Relaxed structures from a DFT study of Hf on Al's site at the top of the slip by 1/6[11-2] on (111) in Al (Fm-3m)

They can include metastable forms and reference structures, such as a clean host or a free molecule. Learned potentials proposed many of the starting structures, and made any amorphous part.

A guest at one site (Al119Hf), relaxed in r2SCAN with the slip held:
120
Lattice="8.4746 -4.8928 0 0 9.7857 0 -0.5367 1.3211 23.1766" pbc="T T T"
Al 5.65 -1.632 1.094
Al 1.414 0.816 1.097
Al 4.235 0.817 1.099
Al 7.062 0.816 1.094
Al 0 3.261 1.09
Al 2.826 3.26 1.096
Al 5.65 3.263 1.09
Al 1.413 5.708 1.095
Al 4.237 5.708 1.094
Al 7.061 5.709 1.096
Al -0.001 8.154 1.095
Al 2.824 8.155 1.092
Al 4.235 -0.815 3.397
Al 7.059 -0.813 3.397
Al 0.003 1.633 3.398
Al 2.824 1.631 3.415
Al 5.647 1.634 3.398
Al 1.412 4.074 3.397
Al 4.237 4.075 3.398
Al 7.066 4.08 3.395
Al 0.001 6.524 3.393
Al 2.825 6.52 3.397
Al 5.649 6.524 3.393
Al 1.416 8.97 3.397
Al 7.056 -2.438 5.696
Al 2.824 -0.001 5.726
Al 5.641 0.006 5.701
Al 1.411 2.448 5.727
Al 4.239 2.448 5.727
Al 7.067 2.452 5.694
Al -0.007 4.893 5.696
Al 2.825 4.883 5.7
Al 5.657 4.894 5.693
Al 1.416 7.33 5.695
Al 4.234 7.332 5.697
Al 0.007 9.79 5.697
Al 5.632 -1.621 8.008
Al 1.41 0.814 8.033
Al 4.23 0.816 8.045
Al 7.055 0.829 7.995
Al -0.024 3.283 8.003
Al 2.822 3.256 8.045
Al 5.672 3.276 7.996
Al 1.412 5.688 8.007
Al 4.245 5.694 7.995
Al 7.07 5.724 7.989
Al 2.83 8.123 8.003
Al 0.017 8.154 7.99
Al 7.067 -0.814 10.333
Al -0.053 1.644 10.314
Al 5.699 1.626 10.315
Al 4.258 4.122 10.315
Al 7.057 4.075 10.297
Al 0.007 6.519 10.323
Al 2.828 6.527 10.334
Al 5.649 6.532 10.325
Al 1.397 8.918 10.315
Al 4.248 -0.838 10.361
Al 1.399 4.099 10.36
Hf 2.817 1.626 10.47
Al 5.126 -1.969 12.746
Al 7.91 -1.929 12.748
Al 0.936 0.538 12.681
Al 6.54 0.504 12.748
Al 5.044 2.912 12.669
Al 7.933 2.974 12.694
Al 0.858 5.426 12.745
Al 3.707 5.413 12.748
Al 6.542 5.383 12.695
Al 3.751 0.43 12.826
Al 2.249 3.034 12.825
Al 2.285 7.816 12.75
Al 7.943 -3.578 15.028
Al 5.124 1.326 15.045
Al 3.711 3.774 15.046
Al 6.53 3.769 15.019
Al 0.874 8.667 15.03
Al 3.696 -1.146 15.075
Al 6.524 -1.133 15.063
Al 2.287 1.32 15.082
Al 7.935 1.332 15.05
Al 0.856 3.774 15.073
Al 2.281 6.218 15.063
Al 5.12 6.207 15.051
Al 7.935 4.581 17.345
Al 6.528 -2.759 17.357
Al 2.283 -0.318 17.356
Al 5.111 -0.308 17.36
Al 7.931 -0.299 17.367
Al 0.866 2.135 17.356
Al 3.705 2.138 17.354
Al 6.529 2.146 17.358
Al 2.289 4.581 17.361
Al 5.123 4.582 17.359
Al 0.875 7.033 17.357
Al 3.706 7.018 17.366
Al 5.113 -1.939 19.663
Al 7.935 -1.941 19.668
Al 0.874 0.505 19.664
Al 3.699 0.507 19.659
Al 6.525 0.509 19.666
Al 2.288 2.95 19.658
Al 5.113 2.951 19.668
Al 7.939 2.954 19.66
Al 0.879 5.399 19.667
Al 3.703 5.397 19.667
Al 6.526 5.398 19.663
Al 2.288 7.842 19.666
Al 7.936 -3.572 21.97
Al 3.701 -1.126 21.967
Al 6.525 -1.125 21.966
Al 2.287 1.321 21.967
Al 5.113 1.322 21.97
Al 7.938 1.323 21.966
Al 0.877 3.768 21.966
Al 3.7 3.766 21.966
Al 6.527 3.768 21.964
Al 2.289 6.213 21.969
Al 5.114 6.213 21.966
Al 0.875 8.659 21.967

A guest at one site (Al119Hf), relaxed in r2SCAN with the slip held:
120
Lattice="8.4746 -4.8928 0 0 9.7857 0 -0.5367 1.3211 23.1766" pbc="T T T"
Al 5.647 -1.629 1.089
Al 1.412 0.816 1.102
Al 4.236 0.818 1.091
Al 7.062 0.816 1.087
Al 0 3.26 1.09
Al 2.825 3.26 1.09
Al 5.653 3.264 1.088
Al 1.412 5.705 1.089
Al 4.236 5.707 1.087
Al 7.065 5.709 1.089
Al 0.002 8.155 1.088
Al 2.823 8.155 1.09
Al 4.231 -0.812 3.388
Al 7.052 -0.814 3.388
Al -0.004 1.635 3.405
Al 2.831 1.635 3.405
Al 5.656 1.639 3.387
Al 1.412 4.07 3.387
Al 4.247 4.078 3.386
Al 7.068 4.081 3.386
Al 0.003 6.514 3.387
Al 2.821 6.513 3.389
Al 5.644 6.531 3.389
Al 1.412 8.965 3.404
Al 7.041 -2.433 5.697
Al 2.829 -0.002 5.707
Al 5.641 0.013 5.696
Al 7.077 2.449 5.696
Al 1.413 2.451 5.708
Al 4.261 2.461 5.695
Al -0.006 4.878 5.696
Al 2.831 4.876 5.695
Al 5.659 4.904 5.695
Al 1.412 7.315 5.697
Al 4.222 7.341 5.696
Al -0.006 9.782 5.706
Al 5.649 -1.629 8.012
Al 4.271 0.823 8.02
Al 7.062 0.817 8.017
Al -0.019 3.286 8.022
Al 2.848 3.287 8.019
Al 5.651 3.263 8.015
Al 1.413 5.707 8.012
Al 4.238 5.707 8.017
Al 7.027 5.712 8.02
Al -0.015 8.123 8.021
Al 2.836 8.126 8.022
Hf 1.412 0.815 8.078
Al 4.259 -0.823 10.344
Al 7.071 -0.813 10.35
Al 1.417 4.1 10.345
Al 7.029 4.057 10.346
Al -0.007 6.53 10.349
Al 2.832 6.531 10.35
Al 5.649 6.515 10.348
Al -0.024 1.641 10.395
Al 5.647 1.621 10.352
Al 2.86 1.652 10.373
Al 4.229 4.081 10.351
Al 1.409 8.943 10.394
Al 5.118 -1.95 12.735
Al 7.934 -1.935 12.745
Al 3.702 0.497 12.718
Al 6.523 0.504 12.737
Al 2.282 2.958 12.72
Al 5.124 2.957 12.735
Al 7.94 2.952 12.736
Al 0.872 5.409 12.735
Al 3.697 5.398 12.737
Al 6.527 5.4 12.734
Al 2.291 7.839 12.746
Al 0.871 0.503 12.765
Al 3.7 -1.124 15.05
Al 2.293 1.324 15.042
Al 7.931 -3.571 15.053
Al 6.522 -1.118 15.056
Al 5.114 1.326 15.051
Al 7.938 1.321 15.052
Al 0.877 3.767 15.05
Al 3.705 3.767 15.052
Al 6.524 3.766 15.05
Al 2.291 6.206 15.055
Al 5.113 6.214 15.052
Al 0.873 8.653 15.053
Al 0.877 2.135 17.349
Al 6.523 -2.756 17.359
Al 2.287 -0.308 17.351
Al 5.113 -0.308 17.356
Al 7.942 -0.31 17.357
Al 3.7 2.136 17.355
Al 6.525 2.137 17.351
Al 2.29 4.582 17.356
Al 5.112 4.582 17.354
Al 7.937 4.583 17.358
Al 0.875 7.027 17.357
Al 3.701 7.032 17.354
Al 5.112 -1.941 19.66
Al 7.939 -1.941 19.659
Al 0.875 0.505 19.661
Al 3.701 0.507 19.663
Al 6.525 0.507 19.659
Al 2.289 2.952 19.66
Al 5.114 2.952 19.658
Al 7.936 2.952 19.661
Al 0.876 5.398 19.662
Al 3.701 5.398 19.659
Al 6.524 5.398 19.663
Al 2.289 7.845 19.66
Al 7.94 -3.572 21.963
Al 3.701 -1.126 21.96
Al 6.526 -1.125 21.957
Al 2.286 1.322 21.965
Al 5.113 1.322 21.96
Al 7.938 1.321 21.961
Al 0.876 3.766 21.963
Al 3.7 3.768 21.958
Al 6.524 3.767 21.961
Al 2.289 6.214 21.96
Al 5.112 6.214 21.962
Al 0.876 8.66 21.959

A guest at one site (Al119Hf), relaxed in r2SCAN with the slip held:
120
Lattice="8.4746 -4.8928 0 0 9.7857 0 -0.5367 1.3211 23.1766" pbc="T T T"
Al 5.642 -1.623 1.082
Al 1.412 0.807 1.087
Al 4.232 0.819 1.079
Al 7.051 0.818 1.081
Al -0.007 3.268 1.088
Al 2.834 3.267 1.089
Al 5.657 3.27 1.082
Al 1.412 5.702 1.077
Al 4.249 5.71 1.08
Al 7.067 5.712 1.078
Al 0.003 8.143 1.081
Al 2.821 8.142 1.081
Al 4.224 -0.816 3.388
Al 7.044 -0.805 3.391
Al -0.012 1.624 3.376
Al 2.836 1.625 3.376
Al 5.644 1.643 3.387
Al 1.414 4.091 3.377
Al 4.258 4.09 3.39
Al 7.075 4.077 3.388
Al -0.007 6.512 3.388
Al 2.831 6.511 3.386
Al 5.656 6.535 3.387
Al 1.412 8.949 3.391
Al 7.034 -2.449 5.716
Al 2.838 -0.024 5.715
Al 5.65 -0.002 5.715
Hf 1.415 2.448 5.705
Al 4.268 2.447 5.714
Al 7.061 2.446 5.718
Al -0.014 4.916 5.715
Al 2.842 4.919 5.712
Al 5.649 4.892 5.716
Al 1.411 7.341 5.715
Al 4.236 7.338 5.717
Al -0.017 9.763 5.718
Al 5.657 -1.648 8.041
Al 1.409 0.807 8.046
Al 4.257 0.804 8.038
Al 7.077 0.817 8.04
Al -0.008 3.263 8.047
Al 2.836 3.268 8.049
Al 5.644 3.25 8.044
Al 1.413 5.731 8.038
Al 4.225 5.709 8.043
Al 7.042 5.696 8.038
Al -0.011 8.171 8.041
Al 2.833 8.167 8.041
Al -0.009 1.625 10.343
Al 2.833 1.626 10.342
Al 1.414 4.086 10.345
Al 4.248 -0.819 10.357
Al 7.069 -0.82 10.358
Al 5.66 1.624 10.359
Al 4.228 4.072 10.368
Al 7.051 4.073 10.362
Al 0.002 6.536 10.356
Al 2.824 6.537 10.36
Al 5.641 6.517 10.36
Al 1.412 8.978 10.36
Al 5.115 -1.939 12.741
Al 7.935 -1.946 12.729
Al 0.871 0.504 12.73
Al 3.699 0.505 12.736
Al 6.526 0.51 12.74
Al 2.29 2.952 12.719
Al 5.117 2.954 12.744
Al 7.941 2.953 12.742
Al 0.875 5.398 12.737
Al 3.703 5.402 12.746
Al 6.519 5.395 12.741
Al 2.29 7.842 12.74
Al 7.937 -3.572 15.049
Al 3.7 -1.123 15.048
Al 2.287 1.323 15.042
Al 0.877 3.765 15.04
Al 3.698 3.766 15.049
Al 6.526 3.768 15.049
Al 0.875 8.66 15.05
Al 6.525 -1.126 15.05
Al 5.114 1.322 15.05
Al 7.941 1.32 15.051
Al 2.289 6.214 15.05
Al 5.112 6.214 15.051
Al 2.289 -0.31 17.35
Al 5.113 -0.31 17.35
Al 7.939 -0.31 17.35
Al 6.525 2.137 17.35
Al 5.113 4.583 17.348
Al 6.524 -2.757 17.353
Al 0.876 2.137 17.353
Al 3.701 2.137 17.352
Al 2.288 4.583 17.35
Al 7.937 4.583 17.351
Al 0.876 7.03 17.352
Al 3.701 7.029 17.351
Al 5.112 -1.941 19.654
Al 7.939 -1.941 19.656
Al 0.875 0.506 19.652
Al 3.701 0.504 19.651
Al 6.526 0.505 19.65
Al 2.287 2.953 19.657
Al 5.114 2.952 19.652
Al 7.938 2.952 19.653
Al 0.876 5.397 19.656
Al 3.7 5.399 19.651
Al 6.524 5.398 19.653
Al 2.289 7.845 19.652
Al 7.939 -3.572 21.954
Al 3.7 -1.126 21.954
Al 6.527 -1.125 21.955
Al 2.287 1.32 21.955
Al 5.11 1.323 21.955
Al 7.938 1.319 21.955
Al 0.876 3.768 21.963
Al 3.7 3.77 21.957
Al 6.525 3.768 21.955
Al 2.289 6.213 21.955
Al 5.116 6.216 21.955
Al 0.875 8.657 21.955

A guest at one site (Al119Hf), relaxed in r2SCAN with the slip held:
120
Lattice="8.4746 -4.8928 0 0 9.7857 0 -0.5367 1.3211 23.1766" pbc="T T T"
Al 5.637 -1.631 1.08
Al 1.4 0.809 1.071
Al 4.249 0.809 1.071
Al 7.056 0.827 1.079
Al -0.019 3.273 1.083
Al 2.825 3.276 1.072
Al 5.67 3.274 1.083
Al 1.406 5.696 1.079
Al 4.244 5.696 1.079
Al 7.069 5.72 1.079
Al 2.824 8.133 1.083
Al 0.013 8.155 1.081
Al 4.251 -0.84 3.404
Al 7.061 -0.816 3.404
Al -0.03 1.629 3.405
Hf 2.825 1.631 3.405
Al 5.681 1.631 3.404
Al 1.399 4.102 3.404
Al 4.253 4.103 3.403
Al 7.063 4.078 3.404
Al 0 6.523 3.404
Al 2.824 6.523 3.404
Al 5.649 6.524 3.404
Al 1.396 8.946 3.406
Al 7.067 -2.459 5.732
Al 2.824 -0.014 5.741
Al 5.668 -0.011 5.729
Al 7.056 2.436 5.734
Al 1.401 2.451 5.741
Al 4.25 2.453 5.742
Al 0.014 4.894 5.731
Al 2.825 4.915 5.729
Al 5.638 4.894 5.733
Al 1.405 7.352 5.733
Al 4.245 7.352 5.732
Al -0.019 9.774 5.73
Al 5.66 -1.633 8.04
Al 1.403 0.809 8.032
Al 4.245 0.81 8.032
Al 7.069 0.81 8.04
Al 0.005 3.259 8.043
Al 2.826 3.27 8.033
Al 5.646 3.259 8.045
Al 1.416 5.72 8.04
Al 4.235 5.718 8.04
Al 7.055 5.7 8.04
Al -0.011 8.153 8.042
Al 2.825 8.16 8.045
Al 2.825 1.631 10.34
Al 4.238 -0.813 10.35
Al 7.064 -0.816 10.352
Al 0.002 1.628 10.351
Al 5.647 1.63 10.352
Al 1.415 4.078 10.35
Al 4.234 4.077 10.353
Al 7.059 4.076 10.352
Al -0.001 6.527 10.352
Al 2.825 6.526 10.352
Al 5.652 6.52 10.351
Al 1.412 8.971 10.352
Al 5.112 -1.939 12.73
Al 7.936 -1.942 12.735
Al 0.875 0.505 12.736
Al 3.699 0.507 12.729
Al 6.529 0.507 12.734
Al 2.289 2.951 12.727
Al 5.112 2.952 12.734
Al 7.938 2.953 12.73
Al 0.878 5.397 12.733
Al 3.702 5.4 12.734
Al 6.525 5.398 12.733
Al 2.286 7.844 12.734
Al 7.935 -3.573 15.046
Al 3.701 -1.125 15.043
Al 6.525 -1.126 15.042
Al 2.289 1.32 15.047
Al 5.114 1.321 15.045
Al 7.939 1.322 15.042
Al 0.876 3.768 15.043
Al 3.701 3.768 15.043
Al 6.526 3.768 15.042
Al 2.288 6.214 15.044
Al 5.113 6.213 15.043
Al 0.874 8.66 15.045
Al 6.524 -2.757 17.345
Al 2.288 -0.31 17.343
Al 5.113 -0.31 17.343
Al 7.938 -0.31 17.342
Al 0.876 2.136 17.347
Al 3.7 2.137 17.348
Al 6.526 2.137 17.344
Al 2.289 4.582 17.347
Al 5.113 4.584 17.342
Al 7.937 4.583 17.344
Al 0.876 7.029 17.345
Al 3.702 7.029 17.344
Al 5.113 -1.942 19.648
Al 7.939 -1.941 19.649
Al 0.877 0.505 19.648
Al 3.7 0.505 19.648
Al 6.523 0.507 19.648
Al 7.937 2.953 19.648
Al 0.876 5.397 19.648
Al 3.701 5.397 19.648
Al 6.528 5.4 19.648
Al 2.288 7.842 19.648
Al 2.288 2.952 19.657
Al 5.112 2.955 19.65
Al 7.942 -3.569 21.944
Al 3.698 -1.137 21.948
Al 6.518 -1.118 21.949
Al 5.109 1.324 21.944
Al 7.927 1.324 21.948
Al 6.532 3.775 21.949
Al 2.288 6.209 21.943
Al 5.124 6.215 21.948
Al 0.879 8.649 21.948
Al 2.288 1.313 21.955
Al 0.868 3.773 21.956
Al 3.709 3.772 21.956

A guest at one site (Al119Hf), relaxed in r2SCAN with the slip held:
120
Lattice="8.4746 -4.8928 0 0 9.7857 0 -0.5367 1.3211 23.1766" pbc="T T T"
Al 5.65 -1.63 1.099
Hf 1.41 0.814 1.094
Al 4.267 0.816 1.099
Al 7.063 0.815 1.099
Al -0.013 3.287 1.098
Al 2.84 3.286 1.098
Al 5.65 3.262 1.1
Al 1.413 5.708 1.099
Al 4.237 5.709 1.099
Al 7.032 5.709 1.098
Al -0.015 8.129 1.1
Al 2.84 8.131 1.099
Al 4.257 -0.827 3.421
Al 7.076 -0.815 3.424
Al -0.011 1.638 3.43
Al 2.836 1.637 3.43
Al 5.643 1.618 3.425
Al 1.413 4.1 3.421
Al 4.223 4.078 3.423
Al 7.042 4.065 3.421
Al -0.007 6.536 3.425
Al 2.832 6.536 3.424
Al 5.656 6.512 3.424
Al 1.413 8.956 3.43
Al 7.068 -2.449 5.735
Al 2.832 -0.006 5.723
Al 5.657 -0.007 5.732
Al 4.232 2.443 5.736
Al 7.052 2.445 5.733
Al 1.413 2.455 5.724
Al 0.004 4.904 5.732
Al 2.821 4.903 5.733
Al 5.643 4.885 5.732
Al 1.413 7.345 5.737
Al 4.248 7.337 5.733
Al -0.009 9.78 5.723
Al 5.653 -1.632 8.035
Al 1.413 0.815 8.024
Al 4.234 0.816 8.033
Al 7.063 0.817 8.035
Al 0.001 3.262 8.034
Al 2.823 3.261 8.035
Al 5.646 3.26 8.035
Al 1.413 5.711 8.035
Al 4.238 5.708 8.035
Al 7.064 5.707 8.033
Al 0.001 8.155 8.035
Al 2.824 8.156 8.034
Al 4.236 -0.815 10.348
Al 7.062 -0.815 10.347
Al 0.002 1.63 10.343
Al 2.824 1.631 10.344
Al 5.65 1.631 10.343
Al 1.412 4.077 10.348
Al 4.237 4.077 10.345
Al 0 6.524 10.347
Al 2.824 6.524 10.345
Al 5.651 6.524 10.347
Al 1.412 8.971 10.345
Al 7.062 4.077 10.351
Al 5.113 -1.941 12.725
Al 7.938 -1.941 12.727
Al 0.875 0.505 12.73
Al 3.702 0.506 12.728
Al 6.527 0.507 12.724
Al 2.288 2.951 12.726
Al 5.115 2.952 12.723
Al 7.936 2.952 12.728
Al 0.875 5.399 12.727
Al 3.701 5.398 12.725
Al 6.523 5.399 12.73
Al 2.289 7.845 12.725
Al 7.939 -3.572 15.04
Al 3.7 -1.126 15.034
Al 6.525 -1.125 15.034
Al 2.287 1.321 15.041
Al 5.114 1.323 15.035
Al 7.938 1.32 15.036
Al 0.876 3.767 15.039
Al 3.701 3.768 15.033
Al 6.525 3.767 15.036
Al 2.289 6.213 15.035
Al 5.112 6.215 15.037
Al 0.875 8.66 15.036
Al 6.527 -2.756 17.339
Al 2.287 -0.31 17.339
Al 5.109 -0.308 17.339
Al 7.938 -0.311 17.339
Al 0.876 2.137 17.348
Al 3.699 2.139 17.34
Al 6.525 2.137 17.339
Al 2.288 4.582 17.339
Al 5.116 4.585 17.339
Al 7.94 4.583 17.339
Al 0.876 7.026 17.339
Al 3.7 7.029 17.339
Al 5.105 -1.932 19.643
Al 0.876 0.497 19.649
Al 3.696 0.509 19.638
Al 6.514 0.508 19.641
Al 7.942 2.94 19.642
Al 2.297 2.957 19.65
Al 5.12 2.96 19.642
Al 0.876 5.393 19.637
Al 3.712 5.4 19.641
Al 6.529 5.401 19.638
Al 2.285 7.833 19.642
Al 7.93 -1.934 19.65
Al 7.924 -3.579 21.937
Al 3.688 -1.125 21.948
Al 2.301 1.314 21.938
Al 5.107 1.332 21.948
Al 7.932 1.309 21.948
Al 0.876 3.783 21.938
Al 6.538 3.767 21.949
Al 2.294 6.202 21.947
Al 5.119 6.225 21.947
Al 6.506 -1.113 21.95
Al 3.721 3.78 21.95
Al 0.876 8.638 21.95
